Relaxed structures: P63/mmc Ru2B3(10-10) on P-4m2 InGaSb2(100) [zincblende (110)]

3 cells of Ru2B3(10-10) on 4 of InGaSb2(100), with [1-210] along [010]; the film is strained by +1.9% and +0.1% in the plane and −0.7% along its normal. The learned potential PET-MAD placed the film on the substrate, for up to three pairs of terminations. DFT then relaxed up to 6 Å on each side of the interface, with the rest of the substrate held and the rest of the film rigid, and the same atoms of each slab alone.

The interface (90 B, 20 Ga, 20 In, 60 Ru and 40 Sb atoms), relaxed in r2SCAN+rVV10:
230
Lattice="8.8893 0 0 0 12.7764 0 0 0 48" pbc="T T F"
Sb 4.442 1.559 7.414
Sb 8.887 1.559 7.414
Sb 4.442 7.947 7.414
Sb 8.887 7.947 7.414
Ga 2.219 2.757 8.275
Ga 6.664 2.757 8.275
Ga 2.219 9.146 8.275
Ga 6.664 9.146 8.275
In 0.003 0.079 9.847
In 4.447 0.079 9.847
In 0.003 6.468 9.847
In 4.447 6.468 9.847
Sb 2.222 4.736 10.008
Sb 6.666 4.736 10.008
Sb 2.222 11.124 10.008
Sb 6.666 11.124 10.008
Sb 0 1.708 12.175
Sb 4.445 1.708 12.175
Ga 2.222 3.194 12.175
Ga 6.667 3.194 12.175
Sb 0 8.096 12.175
Sb 4.445 8.096 12.175
Ga 2.222 9.582 12.175
Ga 6.667 9.582 12.175
In 0 0 14.397
In 4.445 0 14.397
Sb 2.222 4.681 14.397
Sb 6.667 4.681 14.397
In 0 6.388 14.397
In 4.445 6.388 14.397
Sb 2.222 11.069 14.397
Sb 6.667 11.069 14.397
Sb 0 1.708 16.62
Sb 4.445 1.708 16.62
Ga 2.222 3.194 16.62
Ga 6.667 3.194 16.62
Sb 0 8.096 16.62
Sb 4.445 8.096 16.62
Ga 2.222 9.582 16.62
Ga 6.667 9.582 16.62
In 0 0 18.842
In 4.445 0 18.842
Sb 2.222 4.681 18.842
Sb 6.667 4.681 18.842
In 0 6.388 18.842
In 4.445 6.388 18.842
Sb 2.222 11.069 18.842
Sb 6.667 11.069 18.842
Sb 0 1.708 21.064
Sb 4.445 1.708 21.064
Ga 2.222 3.194 21.064
Ga 6.667 3.194 21.064
Sb 0 8.096 21.064
Sb 4.445 8.096 21.064
Ga 2.222 9.582 21.064
Ga 6.667 9.582 21.064
Sb 2.215 4.838 23.151
Sb 6.657 4.648 23.338
Sb 2.216 11.056 23.256
Sb 6.656 11.092 23.286
In 4.433 12.775 23.288
In 8.882 12.769 23.287
In 4.519 6.448 23.353
In 8.798 6.446 23.352
Ga 2.212 3.277 25.241
Ga 2.223 9.421 25.339
Sb 0.013 1.808 25.419
Sb 4.402 1.798 25.434
Ga 6.651 3.215 25.635
Sb 4.553 8.154 25.64
Sb 8.769 8.16 25.635
Ga 6.66 9.835 25.631
Sb 2.19 4.873 27.285
Sb 2.154 10.856 27.53
In 3.959 0.237 27.655
In 0.4 0.267 27.658
Sb 6.636 4.662 27.987
In 0.072 6.582 27.965
In 4.31 6.576 27.966
Sb 6.63 11.165 28.109
B 2.184 3.927 29.306
Ru 2.182 0.026 29.898
B 2.182 2.219 29.874
B 5.108 4.985 29.934
B 8.148 4.987 29.927
Ru 5.164 0.02 29.975
Ru 8.089 0.02 29.973
B 5.132 2.129 30.034
B 8.122 2.129 30.034
B 2.182 7.794 30.008
B 5.148 7.81 30.014
B 8.107 7.81 30.013
Ru 2.182 9.926 29.972
Ru 5.182 9.934 30.01
Ru 8.072 9.934 30.011
Ru 6.628 3.584 30.635
B 0.739 1.383 30.666
B 3.626 1.383 30.665
B 6.627 1.397 30.665
Ru 0.665 3.535 30.685
Ru 3.7 3.535 30.686
Ru 0.695 6.419 30.673
Ru 3.671 6.419 30.674
B 6.627 8.521 30.691
B 0.708 8.584 30.681
B 3.658 8.584 30.679
B 0.687 11.347 30.693
B 3.678 11.346 30.693
Ru 6.628 6.364 30.771
B 6.627 11.351 30.8
Ru 6.627 0 32.431
B 0.706 2.168 32.393
B 3.659 2.167 32.393
B 6.627 2.177 32.379
B 0.699 4.965 32.353
B 3.666 4.965 32.353
B 6.627 4.977 32.419
B 0.701 7.779 32.377
B 3.664 7.778 32.376
B 6.627 7.759 32.422
Ru 6.627 9.942 32.447
Ru 0.696 9.955 32.418
Ru 3.669 9.954 32.418
Ru 0.711 12.768 32.404
Ru 3.653 12.767 32.404
B 2.182 1.389 33.209
B 5.137 1.388 33.205
B 8.117 1.388 33.205
Ru 2.182 3.571 33.212
Ru 5.15 3.568 33.211
Ru 8.104 3.568 33.211
Ru 2.183 6.378 33.19
Ru 5.134 6.373 33.226
Ru 8.12 6.373 33.226
B 2.183 8.564 33.204
B 5.139 8.551 33.214
B 8.115 8.551 33.214
B 2.183 11.36 33.205
B 5.139 11.374 33.213
B 8.115 11.374 33.213
B 2.183 2.165 34.887
B 5.146 2.165 34.887
B 8.109 2.165 34.887
B 2.183 4.974 34.881
B 5.146 4.974 34.881
B 8.109 4.974 34.881
B 2.183 7.782 34.883
B 5.146 7.782 34.883
B 8.109 7.782 34.883
Ru 2.184 9.952 34.879
Ru 5.147 9.952 34.879
Ru 8.11 9.952 34.879
Ru 2.181 12.772 34.88
Ru 5.144 12.772 34.88
Ru 8.107 12.772 34.88
B 0.701 1.394 35.708
B 3.664 1.394 35.708
B 6.627 1.394 35.708
Ru 0.701 3.564 35.714
Ru 3.664 3.564 35.714
Ru 6.627 3.564 35.714
Ru 0.701 6.384 35.71
Ru 3.664 6.384 35.71
Ru 6.627 6.384 35.71
B 0.702 8.554 35.704
B 3.665 8.554 35.704
B 6.628 8.554 35.704
B 0.701 11.362 35.711
B 3.664 11.362 35.711
B 6.627 11.362 35.711
B 0.702 2.168 37.39
B 3.665 2.168 37.39
B 6.628 2.168 37.39
B 0.701 4.975 37.377
B 3.664 4.975 37.377
B 6.627 4.975 37.377
B 0.701 7.781 37.386
B 3.664 7.781 37.386
B 6.627 7.781 37.386
Ru 0.702 9.957 37.355
Ru 3.665 9.957 37.355
Ru 6.628 9.957 37.355
Ru 0.701 12.764 37.355
Ru 3.664 12.764 37.355
Ru 6.627 12.764 37.355
B 2.183 1.389 38.205
B 5.146 1.389 38.205
B 8.109 1.389 38.205
Ru 2.182 3.566 38.194
Ru 5.145 3.566 38.194
Ru 8.108 3.566 38.194
Ru 2.182 6.383 38.192
Ru 5.145 6.383 38.192
Ru 8.108 6.383 38.192
B 2.182 8.561 38.202
B 5.145 8.561 38.202
B 8.108 8.561 38.202
B 2.183 11.361 38.175
B 5.146 11.361 38.175
B 8.11 11.361 38.175
Ru 2.184 9.97 39.875
Ru 5.148 9.97 39.875
Ru 8.111 9.97 39.875
Ru 2.183 12.752 39.875
Ru 5.146 12.752 39.875
Ru 8.109 12.752 39.875
B 2.184 2.134 39.963
B 5.147 2.134 39.963
B 8.111 2.134 39.963
B 2.184 4.974 40.025
B 5.147 4.974 40.025
B 8.11 4.974 40.025
B 2.182 7.813 39.96
B 5.145 7.813 39.96
B 8.108 7.813 39.96
Ru 0.701 3.537 40.548
Ru 3.664 3.537 40.548
Ru 6.627 3.537 40.548
Ru 0.701 6.41 40.55
Ru 3.664 6.41 40.55
Ru 6.627 6.41 40.55
B 0.704 11.363 40.538
B 3.667 11.363 40.538
B 6.63 11.363 40.538
B 0.702 1.421 40.564
B 3.665 1.421 40.564
B 6.628 1.421 40.564
B 0.701 8.526 40.564
B 3.664 8.526 40.564
B 6.627 8.526 40.564

The strained slab of P63/mmc Ru2B3(10-10) alone (90 B and 60 Ru atoms), relaxed in r2SCAN+rVV10:
150
Lattice="8.8893 0 0 0 12.7764 0 0 0 24" pbc="T T F"
Ru 2.18 0.087 6.743
Ru 5.143 0.087 6.744
Ru 8.106 0.087 6.744
B 2.18 2.21 6.721
B 5.143 2.21 6.721
B 8.106 2.21 6.721
B 2.18 7.863 6.72
B 5.143 7.863 6.72
B 8.107 7.863 6.72
Ru 2.18 9.986 6.744
Ru 5.143 9.986 6.744
Ru 8.106 9.986 6.744
B 2.18 5.036 6.772
B 5.143 5.036 6.772
B 8.106 5.036 6.772
B 0.698 1.489 7.338
B 3.662 1.489 7.338
B 6.625 1.489 7.338
B 0.699 8.583 7.336
B 3.662 8.583 7.336
B 6.625 8.582 7.336
B 0.699 11.425 7.334
B 3.662 11.425 7.334
B 6.625 11.425 7.334
Ru 0.699 3.654 7.435
Ru 3.662 3.654 7.435
Ru 6.625 3.654 7.435
Ru 0.699 6.418 7.434
Ru 3.662 6.418 7.434
Ru 6.625 6.418 7.434
Ru 0.698 0.062 9.115
Ru 3.661 0.062 9.115
Ru 6.624 0.062 9.115
B 0.698 2.231 9.094
B 3.661 2.231 9.094
B 6.625 2.231 9.094
B 0.699 5.036 9.138
B 3.662 5.036 9.139
B 6.625 5.036 9.139
B 0.699 7.841 9.092
B 3.662 7.841 9.092
B 6.625 7.841 9.092
Ru 0.699 10.01 9.114
Ru 3.662 10.01 9.114
Ru 6.625 10.011 9.114
B 2.18 1.452 9.912
B 5.143 1.452 9.912
B 8.106 1.452 9.912
Ru 2.18 3.629 9.933
Ru 5.143 3.629 9.933
Ru 8.106 3.629 9.933
Ru 2.18 6.443 9.931
Ru 5.143 6.443 9.931
Ru 8.106 6.443 9.931
B 2.18 8.621 9.91
B 5.144 8.621 9.91
B 8.107 8.621 9.91
B 2.18 11.425 9.903
B 5.143 11.425 9.903
B 8.106 11.425 9.903
Ru 2.179 0.058 11.585
Ru 5.142 0.058 11.585
Ru 8.105 0.058 11.585
B 2.18 2.228 11.592
B 5.143 2.228 11.592
B 8.106 2.228 11.592
B 2.18 5.036 11.586
B 5.143 5.036 11.586
B 8.106 5.036 11.586
B 2.18 7.845 11.588
B 5.144 7.845 11.588
B 8.107 7.845 11.588
Ru 2.181 10.014 11.584
Ru 5.144 10.014 11.584
Ru 8.108 10.014 11.584
B 0.698 1.456 12.413
B 3.661 1.456 12.413
B 6.624 1.456 12.413
Ru 0.698 3.626 12.419
Ru 3.661 3.626 12.419
Ru 6.624 3.626 12.419
Ru 0.699 6.446 12.415
Ru 3.662 6.446 12.415
Ru 6.625 6.446 12.415
B 0.699 8.616 12.409
B 3.662 8.616 12.409
B 6.625 8.616 12.409
B 0.698 11.424 12.416
B 3.661 11.424 12.416
B 6.625 11.424 12.416
Ru 0.698 0.05 14.06
Ru 3.661 0.05 14.06
Ru 6.624 0.05 14.06
B 0.7 2.231 14.095
B 3.663 2.231 14.095
B 6.626 2.231 14.095
B 0.698 5.037 14.082
B 3.661 5.037 14.082
B 6.625 5.037 14.082
B 0.699 7.843 14.091
B 3.662 7.843 14.091
B 6.625 7.843 14.091
Ru 0.7 10.019 14.06
Ru 3.663 10.019 14.06
Ru 6.626 10.019 14.06
B 2.181 1.451 14.91
B 5.144 1.451 14.91
B 8.107 1.451 14.91
Ru 2.18 3.628 14.899
Ru 5.143 3.628 14.899
Ru 8.106 3.628 14.899
Ru 2.179 6.445 14.897
Ru 5.142 6.445 14.897
Ru 8.105 6.445 14.897
B 2.18 8.623 14.907
B 5.143 8.623 14.907
B 8.106 8.623 14.907
B 2.181 11.423 14.88
B 5.144 11.423 14.88
B 8.107 11.423 14.88
Ru 2.18 0.038 16.58
Ru 5.143 0.038 16.58
Ru 8.106 0.038 16.58
Ru 2.182 10.033 16.58
Ru 5.145 10.033 16.58
Ru 8.108 10.033 16.58
B 2.182 2.196 16.668
B 5.145 2.196 16.668
B 8.108 2.196 16.668
B 2.181 5.037 16.73
B 5.144 5.037 16.73
B 8.108 5.037 16.73
B 2.18 7.875 16.665
B 5.143 7.875 16.665
B 8.106 7.875 16.665
B 0.702 11.425 17.243
B 3.665 11.425 17.243
B 6.628 11.425 17.243
B 0.7 1.483 17.27
B 3.663 1.483 17.27
B 6.626 1.483 17.27
Ru 0.698 3.599 17.253
Ru 3.661 3.599 17.253
Ru 6.625 3.599 17.253
Ru 0.698 6.473 17.255
Ru 3.661 6.473 17.255
Ru 6.624 6.473 17.255
B 0.698 8.589 17.269
B 3.661 8.589 17.269
B 6.624 8.589 17.269

The interface (90 B, 20 Ga, 20 In, 60 Ru and 40 Sb atoms), relaxed in r2SCAN+rVV10:
230
Lattice="8.8893 0 0 0 12.7764 0 0 0 46.08" pbc="T T F"
Sb 2.215 4.46 6.601
Sb 6.66 4.46 6.601
Sb 2.215 10.848 6.601
Sb 6.66 10.848 6.601
In 4.438 5.939 7.352
In 8.882 5.939 7.352
In 4.438 12.327 7.352
In 8.882 12.327 7.352
Sb 0.003 1.752 9.043
Sb 4.448 1.752 9.043
Ga 2.228 3.246 8.983
Ga 6.672 3.246 8.983
Sb 0.003 8.14 9.043
Sb 4.448 8.14 9.043
Ga 2.228 9.634 8.983
Ga 6.672 9.634 8.983
In 0 0 11.261
In 4.445 0 11.261
Sb 2.222 4.681 11.261
Sb 6.667 4.681 11.261
In 0 6.388 11.261
In 4.445 6.388 11.261
Sb 2.222 11.069 11.261
Sb 6.667 11.069 11.261
Sb 0 1.708 13.483
Sb 4.445 1.708 13.483
Ga 2.222 3.194 13.483
Ga 6.667 3.194 13.483
Sb 0 8.096 13.483
Sb 4.445 8.096 13.483
Ga 2.222 9.582 13.483
Ga 6.667 9.582 13.483
In 0 0 15.706
In 4.445 0 15.706
Sb 2.222 4.681 15.706
Sb 6.667 4.681 15.706
In 0 6.388 15.706
In 4.445 6.388 15.706
Sb 2.222 11.069 15.706
Sb 6.667 11.069 15.706
Sb 0 1.708 17.928
Sb 4.445 1.708 17.928
Ga 2.222 3.194 17.928
Ga 6.667 3.194 17.928
Sb 0 8.096 17.928
Sb 4.445 8.096 17.928
Ga 2.222 9.582 17.928
Ga 6.667 9.582 17.928
In 0 0 20.15
In 4.445 0 20.15
Sb 2.222 4.681 20.15
Sb 6.667 4.681 20.15
In 0 6.388 20.15
In 4.445 6.388 20.15
Sb 2.222 11.069 20.15
Sb 6.667 11.069 20.15
Ga 6.65 9.508 22.31
Ga 2.208 9.564 22.33
Sb 4.45 1.685 22.407
Sb 8.864 1.798 22.366
Ga 2.252 3.216 22.427
Ga 6.599 3.24 22.407
Sb 0.002 8.058 22.373
Sb 4.394 8.064 22.406
In 8.803 6.143 24.429
Sb 2.253 11.202 24.43
In 8.864 0.007 24.498
Sb 6.731 11 24.481
Sb 6.428 4.762 24.643
In 4.546 12.731 24.634
Sb 2.162 4.498 24.823
In 4.198 6.505 24.762
Sb 0.525 7.938 26.484
Ga 7.508 9.774 26.683
Ga 2.134 10.011 26.726
Sb 8.261 1.577 26.815
Sb 4.611 1.66 26.897
Ga 6.475 3.592 27.04
Sb 4.804 8.28 26.994
Ga 1.953 2.89 27.078
B 0.482 2.057 28.74
B 3.347 2.053 28.752
B 6.349 4.896 28.767
Ru 0.432 9.874 28.759
Ru 3.394 9.868 28.826
Ru 6.345 9.898 28.827
B 6.354 12.012 28.835
B 0.432 4.93 28.903
B 3.391 4.921 28.897
Ru 0.42 7.012 28.903
Ru 3.419 7.018 28.901
Ru 6.323 7.045 28.86
B 0.47 12.001 28.851
B 3.353 11.999 28.885
Ru 4.849 0.649 29.506
Ru 7.873 0.639 29.481
B 7.807 5.659 29.537
B 1.898 11.237 29.548
B 7.853 11.241 29.501
B 4.862 11.255 29.518
Ru 1.91 0.64 29.623
Ru 1.908 3.47 29.564
Ru 4.873 3.491 29.607
Ru 7.828 3.494 29.577
B 4.893 5.645 29.563
B 1.914 5.662 29.568
B 1.921 8.436 29.605
B 7.804 8.436 29.601
B 4.885 8.445 29.676
B 6.357 2.038 30.282
B 7.85 12.029 31.24
B 4.829 2.047 31.28
B 7.883 2.048 31.257
B 1.904 2.064 31.309
B 1.905 4.869 31.281
B 4.857 4.858 31.286
B 7.84 4.865 31.268
Ru 1.908 7.04 31.316
Ru 4.872 7.03 31.328
Ru 7.824 7.034 31.309
Ru 1.898 9.857 31.292
Ru 4.862 9.859 31.31
Ru 7.839 9.86 31.285
B 1.902 12.032 31.297
B 4.853 12.022 31.252
Ru 6.352 0.65 32.087
Ru 0.419 0.651 32.105
Ru 3.391 0.651 32.107
Ru 0.426 3.464 32.095
Ru 3.381 3.462 32.103
Ru 6.353 3.461 32.106
B 0.421 5.646 32.099
B 3.385 5.641 32.105
B 6.352 5.642 32.105
B 0.417 8.451 32.096
B 3.379 8.456 32.103
B 6.356 8.455 32.1
B 0.419 11.246 32.096
B 3.382 11.248 32.099
B 6.355 11.246 32.092
B 0.422 2.057 33.773
B 3.385 2.057 33.773
B 6.349 2.057 33.773
B 0.423 4.866 33.775
B 3.386 4.866 33.775
B 6.349 4.866 33.775
Ru 0.424 7.036 33.772
Ru 3.387 7.036 33.772
Ru 6.35 7.036 33.772
Ru 0.421 9.855 33.772
Ru 3.384 9.855 33.772
Ru 6.347 9.855 33.772
B 0.422 12.025 33.78
B 3.385 12.025 33.78
B 6.349 12.025 33.78
Ru 1.904 0.647 34.607
Ru 4.867 0.647 34.607
Ru 7.83 0.647 34.607
Ru 1.904 3.467 34.602
Ru 4.867 3.467 34.602
Ru 7.831 3.467 34.602
B 1.905 5.637 34.597
B 4.868 5.637 34.597
B 7.831 5.637 34.597
B 1.904 8.445 34.603
B 4.867 8.445 34.603
B 7.83 8.445 34.603
B 1.904 11.254 34.601
B 4.867 11.254 34.601
B 7.83 11.254 34.601
Ru 1.905 7.04 36.247
Ru 4.868 7.04 36.247
Ru 7.831 7.04 36.247
Ru 1.904 9.847 36.248
Ru 4.867 9.847 36.248
Ru 7.83 9.847 36.248
B 1.904 2.058 36.269
B 4.867 2.058 36.269
B 7.83 2.058 36.269
B 1.904 4.864 36.278
B 4.867 4.864 36.278
B 7.83 4.864 36.278
B 1.905 12.028 36.282
B 4.868 12.028 36.282
B 7.831 12.028 36.282
Ru 0.422 0.649 37.086
Ru 3.385 0.649 37.086
Ru 6.348 0.649 37.086
Ru 0.422 3.466 37.084
Ru 3.385 3.466 37.084
Ru 6.348 3.466 37.084
B 0.422 5.644 37.095
B 3.385 5.644 37.095
B 6.348 5.644 37.095
B 0.423 8.444 37.067
B 3.386 8.444 37.067
B 6.35 8.444 37.067
B 0.423 11.249 37.097
B 3.386 11.249 37.097
B 6.349 11.249 37.097
Ru 0.424 7.054 38.768
Ru 3.388 7.054 38.768
Ru 6.351 7.054 38.768
Ru 0.423 9.835 38.767
Ru 3.386 9.835 38.767
Ru 6.349 9.835 38.767
B 0.424 2.058 38.917
B 3.387 2.058 38.917
B 6.35 2.058 38.917
B 0.422 4.896 38.853
B 3.385 4.896 38.853
B 6.348 4.896 38.853
B 0.424 11.994 38.855
B 3.387 11.994 38.855
B 6.351 11.994 38.855
Ru 1.904 0.62 39.441
Ru 4.867 0.62 39.441
Ru 7.83 0.62 39.441
Ru 1.903 3.494 39.442
Ru 4.867 3.494 39.442
Ru 7.83 3.494 39.442
B 1.907 8.446 39.43
B 4.87 8.446 39.43
B 7.833 8.446 39.43
B 1.904 5.61 39.456
B 4.867 5.61 39.456
B 7.83 5.61 39.456
B 1.905 11.281 39.457
B 4.868 11.281 39.457
B 7.831 11.281 39.457
